Relaxed crystal structures

CdZn (R-3m), no spin, relaxed in r2SCAN:
{"group": "R-3m", "cell": {"a": 3.075, "c": 13.48}, "sites": [["Cd", "3a", 0, 0, 0], ["Zn", "3b", 0, 0, 0.5]]}

MgZn (Fd-3m), no spin, relaxed in r2SCAN:
{"group": "Fd-3m", "origin": 1, "cell": {"a": 6.504}, "sites": [["Zn", "8a", 0, 0, 0], ["Mg", "8b", 0.5, 0.5, 0.5]]}

ZnAl (P4/nmm), no spin, relaxed in r2SCAN:
{"group": "P4/nmm", "origin": 2, "cell": {"a": 2.792, "c": 7.773}, "sites": [["Al", "2c", 0.25, 0.25, 0.1326], ["Zn", "2c", 0.25, 0.25, 0.6188]]}

ZnAl (P4/mmm), relaxed in r2SCAN:
{"group": "P4/mmm", "cell": {"a": 2.799, "c": 11.622}, "sites": [["Al", "1a", 0, 0, 0], ["Al", "2h", 0.5, 0.5, 0.1753], ["Zn", "2g", 0, 0, 0.3407], ["Zn", "1d", 0.5, 0.5, 0.5]]}

ZnAl (P63/mmc), relaxed in r2SCAN:
{"group": "P6_3/mmc", "cell": {"a": 2.787, "c": 27.006}, "sites": [["Al", "2a", 0, 0, 0], ["Al", "4f", "1/3", "2/3", 0.0864], ["Zn", "4f", "2/3", "1/3", 0.1697], ["Zn", "2c", "1/3", "2/3", 0.25]]}

ZnAl (P4/nmm), relaxed in r2SCAN:
{"group": "P4/nmm", "origin": 2, "cell": {"a": 2.799, "c": 15.47}, "sites": [["Al", "2c", 0.25, 0.25, 0.0645], ["Al", "2c", 0.25, 0.25, 0.8048], ["Zn", "2c", 0.25, 0.25, 0.3204], ["Zn", "2c", 0.25, 0.25, 0.5598]]}
